Relaxed structures: P4/nmm BaHCl(001) on Pm-3m SrTiO3(100)

4 cells of BaHCl(001) on 5 of SrTiO3(100), with [010] along [012]; the film is strained by −0.1% and −0.1% in the plane and +0.2% along its normal. The learned potential PET-MAD placed the film on the substrate, for up to three pairs of terminations. DFT then relaxed up to 6 Å on each side of the interface, with the rest of the substrate held and the rest of the film rigid, and the same atoms of each slab alone.

The interface (24 Ba, 24 Cl, 24 H, 75 O, 25 Sr and 25 Ti atoms), relaxed in r2SCAN+rVV10:
197
Lattice="3.902 7.804 0 -7.804 3.902 0 0 0 53.76" pbc="T T F"
O -1.954 1.948 7.232
O -5.856 5.85 7.232
O -1.954 5.85 7.232
O 1.948 5.85 7.232
O -1.954 9.752 7.232
Sr -7.8 3.904 7.441
Sr -3.898 3.904 7.441
Sr 0.004 3.904 7.441
Sr -3.898 7.806 7.441
Sr 0.004 7.806 7.441
Ti -1.95 1.952 9.133
Ti -5.852 5.854 9.133
Ti -1.95 5.854 9.133
Ti 1.952 5.854 9.133
Ti -1.95 9.756 9.133
O -0.001 1.949 9.178
O -5.854 3.9 9.177
O -1.952 3.9 9.177
O 1.95 3.9 9.177
O -3.903 5.851 9.178
O -0.001 5.851 9.178
O -1.952 7.802 9.177
O 1.95 7.802 9.177
O -3.903 9.753 9.178
O -0.001 9.753 9.178
O -1.952 1.949 11.144
O -5.854 5.851 11.144
O -1.952 5.851 11.144
O 1.95 5.851 11.144
O -1.952 9.753 11.144
Sr -7.802 3.903 11.186
Sr -3.9 3.903 11.186
Sr 0.002 3.903 11.186
Sr -3.9 7.805 11.186
Sr 0.002 7.805 11.186
O -3.902 1.951 13.079
Ti -1.951 1.951 13.079
O 0 1.951 13.079
O -5.853 3.902 13.079
O -1.951 3.902 13.079
O 1.951 3.902 13.079
Ti -5.853 5.853 13.079
O -3.902 5.853 13.079
Ti -1.951 5.853 13.079
O 0 5.853 13.079
Ti 1.951 5.853 13.079
O -1.951 7.804 13.079
O 1.951 7.804 13.079
O -3.902 9.755 13.079
Ti -1.951 9.755 13.079
Sr 0 0 15.03
O -1.951 1.951 15.03
Sr -3.902 3.902 15.03
Sr 0 3.902 15.03
O -5.853 5.853 15.03
O -1.951 5.853 15.03
O 1.951 5.853 15.03
Sr -3.902 7.804 15.03
Sr 0 7.804 15.03
O -1.951 9.755 15.03
O -3.902 1.951 16.981
Ti -1.951 1.951 16.981
O 0 1.951 16.981
O -5.853 3.902 16.981
O -1.951 3.902 16.981
O 1.951 3.902 16.981
Ti -5.853 5.853 16.981
O -3.902 5.853 16.981
Ti -1.951 5.853 16.981
O 0 5.853 16.981
Ti 1.951 5.853 16.981
O -1.951 7.804 16.981
O 1.951 7.804 16.981
O -3.902 9.755 16.981
Ti -1.951 9.755 16.981
Sr 0 0 18.932
O -1.951 1.951 18.932
Sr -3.902 3.902 18.932
Sr 0 3.902 18.932
O -5.853 5.853 18.932
O -1.951 5.853 18.932
O 1.951 5.853 18.932
Sr -3.902 7.804 18.932
Sr 0 7.804 18.932
O -1.951 9.755 18.932
O 0.02 1.975 20.826
O 0.001 5.848 20.808
Ti 1.913 5.834 20.829
O -1.935 7.821 20.836
O 1.971 7.814 20.813
Ti -1.982 1.92 20.855
O -3.875 1.961 20.902
O -5.841 3.905 20.884
O -1.944 3.92 20.932
Ti -5.886 5.83 20.882
Ti -1.967 5.833 20.886
O -3.895 5.863 20.924
O -5.829 7.81 20.9
Ti -1.985 9.722 20.873
O -3.892 9.768 20.897
O 1.835 5.946 22.746
O -1.797 1.873 22.812
Sr 3.894 7.787 22.848
O -1.911 9.716 22.843
Sr -3.964 3.906 22.931
Sr -0.009 3.868 22.869
O -5.947 5.813 22.886
O -1.869 6.007 22.854
Sr -3.913 7.728 22.922
Sr -0.059 7.805 22.925
O -1.909 3.905 24.536
Ti 1.897 5.823 24.546
O -3.911 9.784 24.509
Ti -2.032 1.854 24.642
O -3.841 2.004 24.629
O 1.971 3.971 24.596
Ti -1.973 5.716 24.737
O -3.801 5.865 24.732
O 2.022 7.822 24.722
Ti -2.075 9.724 24.711
Ti -5.951 5.824 24.8
O 0.059 5.922 24.802
O -5.785 3.956 24.872
O 0.034 1.997 25.07
O -1.958 7.941 25.076
Cl -1.542 4.929 27.281
Cl -5.412 6.603 27.267
Cl 0.603 8.736 27.442
Cl -3.354 10.546 27.373
Ba -0.438 1.826 28.189
Ba -4.375 3.788 28.16
Ba 1.433 5.774 28.239
Ba -2.424 7.733 28.17
H -2.388 2.883 29.678
H 0.48 3.817 29.655
H -6.322 4.766 29.692
H -3.433 5.762 29.675
H -0.476 6.733 29.694
H 2.479 7.672 29.697
H -4.429 8.64 29.665
H -1.437 9.655 29.702
Ba 0.515 8.698 31.142
Ba -1.468 4.793 31.181
Ba -5.363 6.717 31.183
Ba -3.395 10.613 31.159
Cl -0.479 1.851 32.16
Cl -4.381 3.803 32.16
Cl 1.472 5.753 32.16
Cl -2.43 7.704 32.16
Cl -1.455 4.778 34.367
Cl -5.357 6.729 34.367
Cl 0.496 8.68 34.367
Cl -3.406 10.631 34.367
Ba -0.479 1.851 35.364
Ba -4.381 3.803 35.364
Ba 1.472 5.753 35.364
Ba -2.43 7.704 35.364
H -2.43 2.827 36.865
H 0.496 3.802 36.865
H -6.332 4.778 36.865
H -3.406 5.753 36.865
H -0.479 6.729 36.865
H 2.447 7.705 36.865
H -4.381 8.68 36.865
H -1.455 9.655 36.865
Ba -1.455 4.778 38.365
Ba -5.357 6.729 38.365
Ba 0.496 8.68 38.365
Ba -3.406 10.631 38.365
Cl -0.479 1.851 39.363
Cl -4.381 3.803 39.363
Cl 1.472 5.753 39.363
Cl -2.43 7.704 39.363
Cl -1.455 4.778 41.57
Cl -5.357 6.729 41.57
Cl 0.496 8.68 41.57
Cl -3.406 10.631 41.57
Ba -0.485 1.853 42.563
Ba -4.387 3.804 42.563
Ba 1.466 5.755 42.563
Ba -2.436 7.706 42.563
H -2.434 2.824 44.056
H 0.489 3.802 44.055
H -6.336 4.774 44.056
H -3.413 5.753 44.055
H -0.483 6.725 44.056
H 2.44 7.704 44.055
H -4.385 8.677 44.056
H -1.462 9.655 44.055
Ba -1.457 4.777 45.552
Ba -5.359 6.729 45.552
Ba 0.494 8.68 45.552
Ba -3.408 10.63 45.552
Cl -0.481 1.853 46.597
Cl -4.383 3.804 46.597
Cl 1.47 5.755 46.597
Cl -2.432 7.706 46.597

The strained slab of P4/nmm BaHCl(001) alone (24 Ba, 24 Cl and 24 H atoms), relaxed in r2SCAN+rVV10:
72
Lattice="3.902 7.804 0 -7.804 3.902 0 0 0 33.6" pbc="T T F"
Cl -1.475 4.782 7.067
Cl -5.378 6.732 7.066
Cl 0.475 8.683 7.066
Cl -3.426 10.638 7.069
Ba -0.502 1.855 8.111
Ba -4.403 3.805 8.11
Ba 1.45 5.757 8.107
Ba -2.45 7.707 8.109
H -2.456 2.829 9.611
H 0.472 3.804 9.609
H -6.357 4.779 9.611
H -3.427 5.753 9.607
H -0.502 6.729 9.606
H 2.424 7.704 9.607
H -4.407 8.682 9.607
H -1.477 9.654 9.607
Ba -1.476 4.781 11.104
Ba -5.377 6.732 11.103
Ba 0.475 8.682 11.102
Ba -3.428 10.636 11.1
Cl -0.5 1.851 12.098
Cl -4.402 3.802 12.098
Cl 1.451 5.753 12.098
Cl -2.451 7.704 12.098
Cl -1.475 4.778 14.305
Cl -5.377 6.729 14.305
Cl 0.476 8.68 14.305
Cl -3.426 10.631 14.305
Ba -0.5 1.851 15.302
Ba -4.402 3.802 15.302
Ba 1.451 5.753 15.302
Ba -2.451 7.704 15.302
H -2.451 2.827 16.803
H 0.476 3.802 16.803
H -6.353 4.778 16.803
H -3.426 5.753 16.803
H -0.5 6.729 16.803
H 2.427 7.704 16.803
H -4.401 8.68 16.803
H -1.475 9.655 16.803
Ba -1.475 4.778 18.303
Ba -5.377 6.729 18.303
Ba 0.476 8.68 18.303
Ba -3.426 10.631 18.303
Cl -0.5 1.851 19.3
Cl -4.402 3.802 19.3
Cl 1.451 5.753 19.3
Cl -2.451 7.704 19.3
Cl -1.475 4.778 21.508
Cl -5.377 6.729 21.508
Cl 0.476 8.68 21.508
Cl -3.426 10.631 21.508
Ba -0.505 1.852 22.501
Ba -4.407 3.804 22.501
Ba 1.446 5.754 22.501
Ba -2.456 7.705 22.501
H -2.454 2.823 23.994
H 0.469 3.802 23.993
H -6.356 4.774 23.994
H -3.433 5.753 23.993
H -0.503 6.725 23.994
H 2.42 7.704 23.993
H -4.405 8.676 23.994
H -1.482 9.655 23.993
Ba -1.477 4.777 25.49
Ba -5.379 6.728 25.49
Ba 0.474 8.679 25.49
Ba -3.428 10.63 25.49
Cl -0.501 1.853 26.535
Cl -4.403 3.804 26.535
Cl 1.45 5.755 26.535
Cl -2.452 7.706 26.535

The interface (24 Ba, 24 Cl, 24 H, 75 O, 25 Sr and 25 Ti atoms), relaxed in r2SCAN+rVV10:
197
Lattice="3.902 7.804 0 -7.804 3.902 0 0 0 53.76" pbc="T T F"
O -3.856 1.979 7.026
O 0.046 1.979 7.026
O -5.815 3.936 7.02
O -1.913 3.936 7.02
O -3.856 5.881 7.026
O 0.046 5.881 7.026
O -5.815 7.838 7.02
O -1.913 7.838 7.02
O 1.989 7.838 7.02
O -3.856 9.783 7.026
Ti -2.012 1.905 7.114
Ti -5.914 5.807 7.114
Ti -2.012 5.807 7.114
Ti 1.89 5.807 7.114
Ti -2.012 9.709 7.114
Sr -3.937 3.886 8.854
Sr -0.035 3.886 8.854
Sr -3.937 7.788 8.854
Sr -0.035 7.788 8.854
Sr 3.867 7.788 8.854
O -1.932 1.957 8.954
O -5.834 5.859 8.954
O -1.932 5.859 8.954
O 1.97 5.859 8.954
O -1.932 9.761 8.954
Ti -1.994 1.948 10.922
O -3.88 1.952 10.905
O 0.022 1.952 10.905
O -5.825 3.902 10.905
O -1.923 3.902 10.905
Ti -5.896 5.85 10.922
Ti -1.994 5.85 10.922
Ti 1.908 5.85 10.922
O -3.88 5.854 10.905
O 0.022 5.854 10.905
O -5.825 7.804 10.905
O -1.923 7.804 10.905
O 1.979 7.804 10.905
O -3.88 9.755 10.905
Ti -1.994 9.752 10.922
Sr 0 0 12.844
O -1.951 1.951 12.844
Sr -3.902 3.902 12.844
Sr 0 3.902 12.844
O -5.853 5.853 12.844
O -1.951 5.853 12.844
O 1.951 5.853 12.844
Sr -3.902 7.804 12.844
Sr 0 7.804 12.844
O -1.951 9.755 12.844
O -3.902 1.951 14.795
Ti -1.951 1.951 14.795
O 0 1.951 14.795
O -5.853 3.902 14.795
O -1.951 3.902 14.795
O 1.951 3.902 14.795
Ti -5.853 5.853 14.795
O -3.902 5.853 14.795
Ti -1.951 5.853 14.795
O 0 5.853 14.795
Ti 1.951 5.853 14.795
O -1.951 7.804 14.795
O 1.951 7.804 14.795
O -3.902 9.755 14.795
Ti -1.951 9.755 14.795
Sr 0 0 16.746
O -1.951 1.951 16.746
Sr -3.902 3.902 16.746
Sr 0 3.902 16.746
O -5.853 5.853 16.746
O -1.951 5.853 16.746
O 1.951 5.853 16.746
Sr -3.902 7.804 16.746
Sr 0 7.804 16.746
O -1.951 9.755 16.746
O -3.902 1.951 18.697
Ti -1.951 1.951 18.697
O 0 1.951 18.697
O -5.853 3.902 18.697
O -1.951 3.902 18.697
O 1.951 3.902 18.697
Ti -5.853 5.853 18.697
O -3.902 5.853 18.697
Ti -1.951 5.853 18.697
O 0 5.853 18.697
Ti 1.951 5.853 18.697
O -1.951 7.804 18.697
O 1.951 7.804 18.697
O -3.902 9.755 18.697
Ti -1.951 9.755 18.697
O -1.955 1.943 20.632
Sr -7.798 3.904 20.598
Sr -3.903 3.902 20.59
Sr -0.007 3.902 20.598
O -1.942 5.849 20.632
O -5.848 5.861 20.632
Sr -3.901 7.798 20.598
Sr -0.002 7.811 20.598
O -1.959 9.759 20.633
O 1.951 5.853 20.675
O 0.001 1.951 22.53
O -1.95 7.804 22.531
O -3.883 1.952 22.591
Ti -1.932 1.958 22.639
O -5.853 3.884 22.589
O -1.95 3.92 22.589
O 1.941 3.907 22.644
Ti -5.876 5.851 22.639
O -3.92 5.853 22.587
Ti -1.958 5.876 22.639
O 0.005 5.862 22.645
O 1.96 7.799 22.643
O -3.907 9.746 22.644
Ti -1.949 9.736 22.64
Ti 1.949 5.856 22.66
Sr -3.904 3.905 24.269
Sr -0.03 3.928 24.358
Sr -3.927 7.777 24.358
Sr 0.022 7.834 24.358
Sr -3.876 11.686 24.358
O -1.862 2.02 24.53
O -5.935 5.782 24.529
O -2.024 5.937 24.529
O -1.881 9.668 24.53
O 1.951 5.855 24.664
Cl -0.95 4.776 27.316
Cl -4.767 6.869 27.316
Cl 0.856 8.764 27.316
Cl -2.958 10.857 27.315
Ba 1.947 5.866 28.076
Ba -0.005 1.964 28.288
Ba -1.955 7.819 28.289
Ba -3.907 3.917 28.381
H 1.001 3.918 29.736
H 0 6.812 29.736
H 2.892 7.813 29.736
H -3.91 8.823 29.736
H -1.959 2.916 29.788
H -5.854 4.915 29.788
H -2.907 5.863 29.788
H -1.004 9.773 29.788
Ba -0.952 4.885 31.253
Ba -4.876 6.87 31.254
Ba 0.965 8.765 31.254
Ba -2.959 10.751 31.254
Cl -0.005 1.965 32.255
Cl -3.907 3.916 32.255
Cl 1.946 5.867 32.255
Cl -1.956 7.818 32.255
Cl -0.98 4.891 34.462
Cl -4.882 6.842 34.462
Cl 0.971 8.793 34.462
Cl -2.931 10.744 34.462
Ba -0.005 1.965 35.46
Ba -3.907 3.916 35.46
Ba 1.946 5.867 35.46
Ba -1.956 7.818 35.46
H -1.956 2.94 36.96
H 0.971 3.916 36.96
H -5.858 4.891 36.96
H -2.931 5.867 36.96
H -0.005 6.842 36.96
H 2.922 7.818 36.96
H -3.907 8.793 36.96
H -0.98 9.769 36.96
Ba -0.98 4.891 38.46
Ba -4.882 6.842 38.46
Ba 0.971 8.793 38.46
Ba -2.931 10.744 38.46
Cl -0.005 1.965 39.458
Cl -3.907 3.916 39.458
Cl 1.946 5.867 39.458
Cl -1.956 7.818 39.458
Cl -0.98 4.891 41.665
Cl -4.882 6.842 41.665
Cl 0.971 8.793 41.665
Cl -2.931 10.744 41.665
Ba -0.01 1.966 42.659
Ba -3.913 3.917 42.659
Ba 1.94 5.868 42.659
Ba -1.962 7.819 42.659
H -1.96 2.937 44.151
H 0.963 3.915 44.15
H -5.861 4.888 44.151
H -2.939 5.866 44.15
H -0.009 6.839 44.151
H 2.914 7.817 44.15
H -3.91 8.79 44.151
H -0.988 9.768 44.15
Ba -0.982 4.891 45.647
Ba -4.884 6.842 45.647
Ba 0.969 8.793 45.647
Ba -2.933 10.744 45.647
Cl -0.006 1.967 46.692
Cl -3.908 3.918 46.692
Cl 1.945 5.869 46.692
Cl -1.957 7.819 46.692
